Relaxed structures: P6/mmm TaB2(10-12) on Pnnm NiSb2(010)

3 cells of TaB2(10-12) on 3 of NiSb2(010), with [10-1-1] along [101]; the film is strained by +4.1% and −1.3% in the plane and −0.3% along its normal. The learned potential PET-MAD placed the film on the substrate, for up to three pairs of terminations. DFT then relaxed up to 6 Å on each side of the interface, with the rest of the substrate held and the rest of the film rigid, and the same atoms of each slab alone.

The interface (48 B, 12 Ni, 24 Sb and 24 Ta atoms), relaxed in r2SCAN+rVV10:
108
Lattice="3.848 5.172 0 -7.6959 5.172 0 0 0 38.4" pbc="T T F"
Sb -3.85 3.718 7.501
Sb -0.002 3.718 7.501
Sb -3.85 8.89 7.501
Ni -1.926 2.536 8.607
Ni -5.774 7.708 8.607
Ni -1.926 7.708 8.607
Sb 0 0.966 9.133
Sb -3.848 6.138 9.133
Sb 0 6.138 9.133
Sb -1.925 3.743 10.73
Sb 1.923 3.743 10.73
Sb -1.925 8.915 10.73
Ni -0.001 0.005 11.575
Ni -3.849 5.177 11.575
Ni -0.001 5.177 11.575
Sb -1.924 1.45 12.449
Sb -5.772 6.622 12.449
Sb -1.924 6.622 12.449
Sb 0.034 4.012 13.776
Sb -3.931 4.124 13.878
Sb -3.824 9.253 13.861
Ni -1.938 2.623 14.59
Ni -5.719 7.793 14.741
Ni -1.985 7.794 14.768
Sb -0.036 6.376 15.394
Sb 0.053 1.212 15.601
Sb -3.868 6.33 15.812
Sb -1.998 3.86 16.699
Sb 2.031 3.9 16.969
Ni -0.033 5.16 17.494
Sb -2.103 8.867 17.517
Ni 0.016 0.339 17.99
Ni -3.966 5.06 18.154
Sb -2.227 1.594 18.361
Sb -5.739 6.955 18.922
Sb -1.619 5.159 19.385
Ta -5.734 4.661 20.472
Ta -0.543 1.253 20.555
Ta -3.134 3.087 20.6
B 1.945 4.605 20.99
B -0.579 6.367 20.997
B -3.186 8.011 20.993
B -4.074 9.447 21.201
B 1.097 6.052 21.326
B -1.495 7.769 21.298
Ta -5.458 7.599 21.825
Ta -0.309 4.161 21.903
Ta -2.912 5.883 21.919
B -1.796 2.199 22.286
B -4.387 3.917 22.328
B -6.921 5.625 22.299
B -0.033 1.953 22.732
B -5.189 5.407 22.714
B -2.611 3.678 22.767
Ta 2.372 5.183 23.285
Ta -0.206 6.916 23.278
Ta -2.776 8.638 23.284
B 0.907 3.222 23.684
B -1.663 4.949 23.688
B -4.245 6.675 23.692
B 0.081 4.701 24.16
B -2.487 6.429 24.158
B -5.05 8.159 24.155
Ta -1.359 2.76 24.629
Ta -3.93 4.486 24.629
Ta -6.493 6.208 24.618
B 1.014 5.97 25.102
B -1.549 7.693 25.108
B -4.119 9.412 25.113
B 2.759 5.724 25.571
B 0.194 7.447 25.57
B -2.368 9.174 25.567
Ta 1.296 3.769 26.029
Ta -1.27 5.493 26.029
Ta -3.835 7.217 26.029
B -0.161 1.803 26.477
B -2.726 3.527 26.477
B -5.292 5.251 26.477
B -0.973 3.293 26.934
B -3.538 5.017 26.934
B -6.103 6.741 26.934
Ta 1.429 6.524 27.434
Ta -1.136 8.248 27.434
Ta -3.702 9.972 27.434
B -0.023 4.567 27.863
B -2.588 6.291 27.863
B -5.153 8.015 27.863
B 1.751 4.356 28.326
B -0.814 6.08 28.326
B -3.38 7.804 28.326
Ta 0.263 2.354 28.749
Ta -2.302 4.078 28.749
Ta -4.867 5.802 28.749
B 2.684 5.611 29.44
B 0.119 7.335 29.44
B -2.447 9.059 29.44
B -1.992 1.918 29.872
B -4.557 3.642 29.872
B -7.122 5.366 29.872
Ta 0.345 5.062 30.103
Ta -2.22 6.786 30.103
Ta -4.786 8.51 30.103
B -1.011 3.202 30.657
B -3.577 4.926 30.657
B -6.142 6.65 30.657
B 0.741 2.979 30.914
B -1.824 4.703 30.914
B -4.389 6.427 30.914

The strained slab of P6/mmm TaB2(10-12) alone (48 B and 24 Ta atoms), relaxed in r2SCAN+rVV10:
72
Lattice="3.848 5.172 0 -7.6959 5.172 0 0 0 24" pbc="T T F"
Ta -0.607 1.259 6.893
Ta -3.172 2.983 6.893
Ta -5.738 4.707 6.893
B 0.931 5.864 6.961
B -1.634 7.588 6.961
B -4.199 9.312 6.961
B 1.892 4.533 7.145
B -0.674 6.257 7.145
B -3.239 7.981 7.145
Ta -0.333 4.135 8.084
Ta -2.899 5.859 8.084
Ta -5.464 7.583 8.084
B -1.781 2.213 8.582
B -4.346 3.937 8.582
B -6.912 5.661 8.582
B -0.023 1.969 9.002
B -2.588 3.693 9.002
B -5.153 5.417 9.002
Ta 2.361 5.197 9.479
Ta -0.204 6.921 9.479
Ta -2.769 8.645 9.479
B 0.916 3.24 9.907
B -1.649 4.964 9.907
B -4.214 6.688 9.907
B 0.098 4.723 10.348
B -2.467 6.447 10.348
B -5.032 8.171 10.348
Ta -1.352 2.765 10.854
Ta -3.917 4.489 10.854
Ta -6.483 6.213 10.854
B 1.02 5.977 11.303
B -1.545 7.701 11.303
B -4.111 9.425 11.303
B 2.761 5.722 11.791
B 0.196 7.446 11.791
B -2.37 9.17 11.791
Ta 1.305 3.773 12.249
Ta -1.26 5.497 12.249
Ta -3.825 7.221 12.249
B -0.151 1.806 12.697
B -2.717 3.53 12.697
B -5.282 5.255 12.697
B -0.963 3.297 13.154
B -3.528 5.021 13.154
B -6.094 6.745 13.154
Ta 1.439 6.528 13.653
Ta -1.127 8.252 13.653
Ta -3.692 9.976 13.653
B -0.013 4.571 14.083
B -2.578 6.295 14.083
B -5.144 8.019 14.083
B 1.761 4.36 14.545
B -0.805 6.084 14.545
B -3.37 7.808 14.545
Ta 0.273 2.358 14.969
Ta -2.292 4.082 14.969
Ta -4.858 5.806 14.969
B 2.694 5.615 15.659
B 0.128 7.339 15.659
B -2.437 9.063 15.659
B -1.982 1.922 16.092
B -4.547 3.646 16.092
B -7.113 5.37 16.092
Ta 0.355 5.065 16.323
Ta -2.211 6.79 16.323
Ta -4.776 8.514 16.323
B -1.002 3.206 16.877
B -3.567 4.93 16.877
B -6.133 6.654 16.877
B 0.751 2.983 17.134
B -1.814 4.707 17.134
B -4.38 6.431 17.134

The interface (48 B, 12 Ni, 24 Sb and 24 Ta atoms), relaxed in r2SCAN+rVV10:
108
Lattice="3.848 5.172 0 -7.6959 5.172 0 0 0 38.4" pbc="T T F"
Sb -3.85 3.718 7.68
Sb -0.002 3.718 7.68
Sb -3.85 8.89 7.68
Ni -1.926 2.536 8.786
Ni -5.774 7.708 8.786
Ni -1.926 7.708 8.786
Sb 0 0.966 9.312
Sb -3.848 6.138 9.312
Sb 0 6.138 9.312
Sb -1.925 3.743 10.908
Sb 1.923 3.743 10.908
Sb -1.925 8.915 10.908
Ni -0.001 0.005 11.754
Ni -3.849 5.177 11.754
Ni -0.001 5.177 11.754
Sb -1.924 1.45 12.627
Sb -5.772 6.622 12.627
Sb -1.924 6.622 12.627
Sb 0.003 4.005 13.944
Sb -3.816 9.214 14.011
Sb -3.883 4.134 14.087
Ni -1.935 2.624 14.839
Ni -5.742 7.763 14.846
Ni -1.946 7.812 14.964
Sb -0.023 6.352 15.573
Sb 0.022 1.18 15.71
Sb -3.849 6.346 15.968
Sb 2.012 3.835 16.991
Sb -2.04 3.868 17.07
Sb -1.935 8.856 17.429
Ni -0.007 5.124 17.691
Ni 0.031 0.091 18.022
Sb 1.792 6.547 18.488
Ni -3.973 5.117 18.617
Sb -6.022 6.96 18.887
Sb -1.643 6.328 19.059
B -7.414 5.511 20.201
B -4.675 4.04 20.293
B -2.093 2.337 20.468
B -0.013 7.724 20.735
B -2.554 9.401 20.734
B 2.545 5.971 20.791
Ta 0.137 2.732 21.296
Ta -2.466 4.488 21.257
Ta -4.939 6.171 21.312
B 1.596 4.699 21.598
B -0.96 6.437 21.595
B -3.513 8.158 21.613
B -0.133 4.945 22.021
B -5.243 8.41 22.037
B -2.691 6.699 22.084
Ta -5.097 3.452 22.624
Ta -7.644 5.166 22.603
Ta 1.293 6.878 22.627
B -1.074 3.699 23.044
B -6.197 7.142 23.028
B -3.617 5.417 23.07
B -0.264 2.193 23.501
B -2.82 3.918 23.519
B -5.392 5.651 23.536
Ta 1.183 4.144 23.998
Ta -1.38 5.861 24.016
Ta -3.933 7.595 24.012
B -1.198 0.928 24.447
B -3.769 2.656 24.461
B -6.335 4.385 24.451
B 0.891 6.333 24.932
B -1.675 8.067 24.925
B -4.242 9.786 24.919
Ta -1.509 3.112 25.374
Ta -4.07 4.84 25.378
Ta -6.639 6.569 25.37
B -0.036 5.081 25.852
B -2.601 6.805 25.852
B -5.166 8.529 25.852
B 0.782 3.599 26.316
B -1.783 5.323 26.316
B -4.348 7.047 26.316
Ta 2.242 5.56 26.787
Ta -0.324 7.284 26.787
Ta -2.889 9.008 26.787
B -0.15 2.348 27.251
B -2.715 4.072 27.251
B -5.281 5.796 27.251
B -1.906 2.577 27.701
B -4.471 4.301 27.701
B -7.036 6.025 27.701
Ta -0.462 4.526 28.157
Ta -3.027 6.25 28.157
Ta -5.592 7.974 28.157
B 0.991 6.485 28.625
B -1.574 8.209 28.625
B -4.14 9.933 28.625
B 1.784 4.985 29.057
B -0.781 6.709 29.057
B -3.346 8.433 29.057
Ta -0.574 1.777 29.531
Ta -3.14 3.501 29.531
Ta -5.705 5.225 29.531
B 0.764 3.601 30.426
B -0.896 3.92 30.44
B -1.802 5.325 30.426
B -3.461 5.644 30.44
B -4.367 7.05 30.426
B -6.027 7.368 30.44
Ta 3.04 4.147 30.759
Ta 0.475 5.871 30.759
Ta -2.091 7.595 30.759

The strained slab of P6/mmm TaB2(10-12) alone (48 B and 24 Ta atoms), relaxed in r2SCAN+rVV10:
72
Lattice="3.848 5.172 0 -7.6959 5.172 0 0 0 24" pbc="T T F"
B -2.086 2.342 6.828
B -4.651 4.066 6.828
B -7.216 5.79 6.828
B 2.576 6.013 7.094
B 0.011 7.737 7.094
B -2.554 9.461 7.094
Ta 0.087 2.71 7.667
Ta -2.478 4.434 7.667
Ta -5.043 6.158 7.667
B 1.611 4.738 7.924
B -0.954 6.462 7.924
B -3.52 8.186 7.924
B -0.128 4.984 8.362
B -2.693 6.707 8.362
B -5.259 8.431 8.362
Ta 1.287 6.892 9.025
Ta -1.278 8.616 9.025
Ta -3.843 10.34 9.025
B -1.071 3.727 9.426
B -3.636 5.451 9.426
B -6.201 7.175 9.426
B -0.275 2.215 9.885
B -2.84 3.939 9.885
B -5.406 5.663 9.885
Ta 1.186 4.159 10.377
Ta -1.379 5.883 10.377
Ta -3.944 7.607 10.377
B -1.208 0.953 10.841
B -3.773 2.677 10.841
B -6.339 4.401 10.841
B 0.883 6.356 11.304
B -1.682 8.079 11.304
B -4.247 9.803 11.304
Ta 1.047 1.415 11.747
Ta -1.519 3.139 11.747
Ta -4.084 4.863 11.747
B -0.046 5.099 12.225
B -2.612 6.823 12.225
B -5.177 8.547 12.225
B 0.772 3.617 12.69
B -1.794 5.341 12.69
B -4.359 7.065 12.69
Ta 2.231 5.579 13.16
Ta -0.334 7.302 13.16
Ta -2.9 9.027 13.16
B -0.16 2.366 13.625
B -2.726 4.09 13.625
B -5.291 5.814 13.625
B 0.649 0.871 14.074
B -1.916 2.595 14.074
B -4.482 4.319 14.074
Ta 2.093 2.82 14.53
Ta -0.472 4.544 14.53
Ta -3.037 6.268 14.53
B 3.546 4.779 14.998
B 0.981 6.503 14.998
B -1.585 8.227 14.998
B 1.774 5.003 15.43
B -0.792 6.727 15.43
B -3.357 8.451 15.43
Ta -0.585 1.795 15.904
Ta -3.15 3.519 15.904
Ta -5.715 5.243 15.904
B 0.753 3.619 16.799
B -0.906 3.938 16.813
B -1.812 5.343 16.799
B -3.472 5.662 16.813
B -4.377 7.067 16.799
B -6.037 7.386 16.813
Ta 3.029 4.165 17.132
Ta 0.464 5.889 17.132
Ta -2.101 7.613 17.132
